Relaxed surfaces of N3Ti4Pt2 (P-3m1)

Miller indices refer to the conventional cell with roughly a = 3.0 Å, c = 13.6 Å. A slab's termination, or an adsorbate's site, needn't be the most stable one. Unless it was free, the lattice is the bulk crystal's, which may come from another functional.

A (0001) slab with F added as an adsorbate (FN21Pt14Ti28), relaxed in r2SCAN with the first 35 atoms held:
64
Lattice="-1.4768 7.6736 0 -7.3839 2.5579 0 0 0 26.1107" pbc="T T F"
Pt -1.477 0.853 6.144
Pt -5.907 3.41 6.144
Pt -2.954 3.41 6.144
Pt -7.384 5.968 6.144
Pt -4.43 5.968 6.144
Pt -1.477 5.968 6.144
Pt -5.907 8.526 6.144
Ti 0 0 8.166
Ti -4.43 2.558 8.166
Ti -1.477 2.558 8.166
Ti -5.907 5.116 8.166
Ti -2.954 5.116 8.166
Ti -7.384 7.674 8.166
Ti -4.43 7.674 8.166
N -2.954 1.705 9.325
N -7.384 4.263 9.325
N -4.43 4.263 9.325
N -1.477 4.263 9.325
N -5.907 6.821 9.325
N -2.954 6.821 9.325
N -7.384 9.379 9.325
Ti -1.477 0.853 10.542
Ti -5.907 3.41 10.542
Ti -2.954 3.41 10.542
Ti -7.384 5.968 10.542
Ti -4.43 5.968 10.542
Ti -1.477 5.968 10.542
Ti -5.907 8.526 10.542
N 0 0 11.805
N -4.43 2.558 11.805
N -1.477 2.558 11.805
N -5.907 5.116 11.805
N -2.954 5.116 11.805
N -7.384 7.674 11.805
N -4.43 7.674 11.805
Ti -2.954 1.705 13.061
Ti -7.384 4.267 13.068
Ti -4.433 4.262 13.068
Ti -1.475 4.263 13.066
Ti -5.904 6.819 13.068
Ti -2.955 6.819 13.066
Ti -7.385 9.38 13.066
N -1.476 0.852 14.28
N -5.909 3.411 14.286
N -2.954 3.411 14.28
N -7.382 5.97 14.286
N -4.43 5.966 14.286
N -1.477 5.968 14.285
N -5.908 8.526 14.28
Ti -4.405 2.543 15.446
Ti -1.502 2.543 15.446
Ti -7.374 2.558 15.437
Ti -5.907 5.116 15.439
Ti -2.958 5.124 15.437
Ti -7.389 7.665 15.437
Ti -4.43 7.703 15.446
Pt -2.954 1.705 17.451
Pt -7.372 4.259 17.458
Pt -4.433 4.275 17.458
Pt -1.458 4.27 17.46
Pt -5.916 6.813 17.458
Pt -2.957 6.801 17.46
Pt -7.4 9.392 17.46
F -2.954 1.705 19.475

A (0001) slab with F added as an adsorbate (FN21Pt14Ti28), relaxed in r2SCAN with the first 35 atoms held:
64
Lattice="-1.4768 7.6736 0 -7.3839 2.5579 0 0 0 26.1107" pbc="T T F"
Pt -1.477 0.853 6.144
Pt -5.907 3.41 6.144
Pt -2.954 3.41 6.144
Pt -7.384 5.968 6.144
Pt -4.43 5.968 6.144
Pt -1.477 5.968 6.144
Pt -5.907 8.526 6.144
Ti 0 0 8.166
Ti -4.43 2.558 8.166
Ti -1.477 2.558 8.166
Ti -5.907 5.116 8.166
Ti -2.954 5.116 8.166
Ti -7.384 7.674 8.166
Ti -4.43 7.674 8.166
N -2.954 1.705 9.325
N -7.384 4.263 9.325
N -4.43 4.263 9.325
N -1.477 4.263 9.325
N -5.907 6.821 9.325
N -2.954 6.821 9.325
N -7.384 9.379 9.325
Ti -1.477 0.853 10.542
Ti -5.907 3.41 10.542
Ti -2.954 3.41 10.542
Ti -7.384 5.968 10.542
Ti -4.43 5.968 10.542
Ti -1.477 5.968 10.542
Ti -5.907 8.526 10.542
N 0 0 11.805
N -4.43 2.558 11.805
N -1.477 2.558 11.805
N -5.907 5.116 11.805
N -2.954 5.116 11.805
N -7.384 7.674 11.805
N -4.43 7.674 11.805
Ti -2.954 1.704 13.065
Ti -7.384 4.264 13.065
Ti -4.43 4.263 13.076
Ti -1.48 4.265 13.067
Ti -5.908 6.817 13.067
Ti -2.952 6.821 13.065
Ti -7.381 9.38 13.067
N -1.477 0.853 14.277
N -5.907 3.413 14.286
N -2.956 3.41 14.286
N -7.383 5.969 14.282
N -4.429 5.967 14.286
N -1.477 5.968 14.282
N -5.908 8.526 14.282
Ti -7.38 2.559 15.427
Ti -1.48 2.56 15.427
Ti -7.384 7.674 15.438
Ti -4.431 7.67 15.427
Ti -4.409 2.548 15.454
Ti -5.927 5.102 15.454
Ti -2.955 5.139 15.454
Pt -2.926 1.699 17.445
Pt -7.403 4.242 17.445
Pt -2.962 6.848 17.445
Pt -4.43 4.263 17.466
Pt -1.468 4.254 17.455
Pt -5.904 6.833 17.455
Pt -7.396 9.375 17.455
F -1.477 0.853 19.2
